Relaxed crystal structures

VCr2C2 (Cmcm), relaxed in PBE:
{"group": "Cmcm", "cell": {"a": 2.841, "b": 9.17, "c": 7.085}, "sites": [["Cr", "8f", 0, 0.1406, 0.0724], ["V", "4c", 0, 0.4043, 0.25], ["C", "4c", 0, 0.7499, 0.25], ["C", "4b", 0, 0.5, 0]]}

Cr3C2 (Cmcm), relaxed in PBE:
{"group": "Cmcm", "cell": {"a": 2.815, "b": 9.204, "c": 6.9}, "sites": [["Cr", "8f", 0, 0.1427, 0.0704], ["Cr", "4c", 0, 0.4004, 0.25], ["C", "4c", 0, 0.7541, 0.25], ["C", "4b", 0, 0.5, 0]]}

VMoC2 (R-3m), relaxed in PBE:
{"group": "R-3m", "cell": {"a": 3.014, "c": 14.801}, "sites": [["V", "3a", 0, 0, 0], ["Mo", "3b", 0, 0, 0.5], ["C", "6c", 0, 0, 0.2542]]}

MoCrC2 (P-6m2), relaxed in PBE:
{"group": "P-6m2", "cell": {"a": 2.831, "c": 5.424}, "sites": [["Cr", "1a", 0, 0, 0], ["Mo", "1b", 0, 0, 0.5], ["C", "2h", "1/3", "2/3", 0.2342]]}

VMo2C3 (P63/mmc), relaxed in PBE:
{"group": "P6_3/mmc", "cell": {"a": 2.903, "c": 16.555}, "sites": [["V", "2a", 0, 0, 0], ["Mo", "4e", 0, 0, 0.1643], ["C", "4f", "1/3", "2/3", 0.08], ["C", "2c", "1/3", "2/3", 0.25]]}

VMo2C3 (P63/mmc), relaxed in PBE:
{"group": "P6_3/mmc", "cell": {"a": 2.961, "c": 15.621}, "sites": [["V", "2a", 0, 0, 0], ["Mo", "4f", "2/3", "1/3", 0.1604], ["C", "4f", "1/3", "2/3", 0.0773], ["C", "2c", "1/3", "2/3", 0.25]]}

VMoC2 (P63/mmc), relaxed in PBE:
{"group": "P6_3/mmc", "cell": {"a": 2.969, "c": 10.12}, "sites": [["V", "2a", 0, 0, 0], ["Mo", "2d", "2/3", "1/3", 0.25], ["C", "4f", "1/3", "2/3", 0.1192]]}

VMoC2 (P63/mmc), relaxed in PBE:
{"group": "P6_3/mmc", "cell": {"a": 2.947, "c": 20.519}, "sites": [["C", "2a", 0, 0, 0], ["V", "4f", "2/3", "1/3", 0.0571], ["C", "4f", "1/3", "2/3", 0.1182], ["Mo", "4e", 0, 0, 0.1817], ["C", "2c", "1/3", "2/3", 0.25]]}

MoCr2C2 (Pnma), relaxed in PBE:
{"group": "Pnma", "cell": {"a": 5.65, "b": 2.877, "c": 11.714}, "sites": [["Mo", "4c", 0.0177, 0.25, 0.3979], ["Cr", "4c", 0.1712, 0.25, 0.7723], ["Cr", "4c", 0.87, 0.25, 0.9323], ["C", "4c", 0.1173, 0.25, 0.2009], ["C", "4c", 0.2197, 0.25, 0.9505]]}

Cr2MnC2 (Pnma), relaxed in PBE:
{"group": "Pnma", "cell": {"a": 5.473, "b": 2.755, "c": 11.378}, "sites": [["Cr", "4c", 0.0166, 0.25, 0.4045], ["Cr", "4c", 0.1835, 0.25, 0.7745], ["Mn", "4c", 0.8664, 0.25, 0.9316], ["C", "4c", 0.0994, 0.25, 0.2033], ["C", "4c", 0.2356, 0.25, 0.9513]]}

Cr3Mn4C3 (P63mc), relaxed in PBE:
{"group": "P6_3mc", "cell": {"a": 6.912, "c": 4.398}, "sites": [["Mn", "2b", "1/3", "2/3", 0.818], ["Mn", "6c", 0.4545, 0.5455, 0.3209], ["Cr", "6c", 0.1269, 0.8731, 0.0118], ["C", "6c", 0.1887, 0.8113, 0.5877]]}

Cr3Mn4C3 (P63mc), no spin, relaxed in PBE:
{"group": "P6_3mc", "cell": {"a": 6.906, "c": 4.385}, "sites": [["Mn", "2b", "1/3", "2/3", 0.818], ["Mn", "6c", 0.4542, 0.5458, 0.3195], ["Cr", "6c", 0.1271, 0.8729, 0.0111], ["C", "6c", 0.1888, 0.8112, 0.5848]]}

CrMn2C2 (Pnma), relaxed in PBE:
{"group": "Pnma", "cell": {"a": 5.56, "b": 2.748, "c": 11.137}, "sites": [["Cr", "4c", 0.0186, 0.25, 0.4029], ["Mn", "4c", 0.1814, 0.25, 0.7744], ["Mn", "4c", 0.8665, 0.25, 0.9293], ["C", "4c", 0.0973, 0.25, 0.2096], ["C", "4c", 0.2362, 0.25, 0.9517]]}

CrMn2C2 (Pnma), no spin, relaxed in PBE:
{"group": "Pnma", "cell": {"a": 5.458, "b": 2.729, "c": 11.319}, "sites": [["Cr", "4c", 0.0183, 0.25, 0.403], ["Mn", "4c", 0.1767, 0.25, 0.7736], ["Mn", "4c", 0.8646, 0.25, 0.9307], ["C", "4c", 0.1114, 0.25, 0.2025], ["C", "4c", 0.236, 0.25, 0.9495]]}

V2Mo3C5 (P63/mmc), relaxed in PBE:
{"group": "P6_3/mmc", "cell": {"a": 2.94, "c": 26.186}, "sites": [["C", "2a", 0, 0, 0], ["V", "4f", "2/3", "1/3", 0.0449], ["C", "4f", "1/3", "2/3", 0.0928], ["Mo", "4e", 0, 0, 0.1424], ["C", "4f", "1/3", "2/3", 0.197], ["Mo", "2b", 0, 0, 0.25]]}
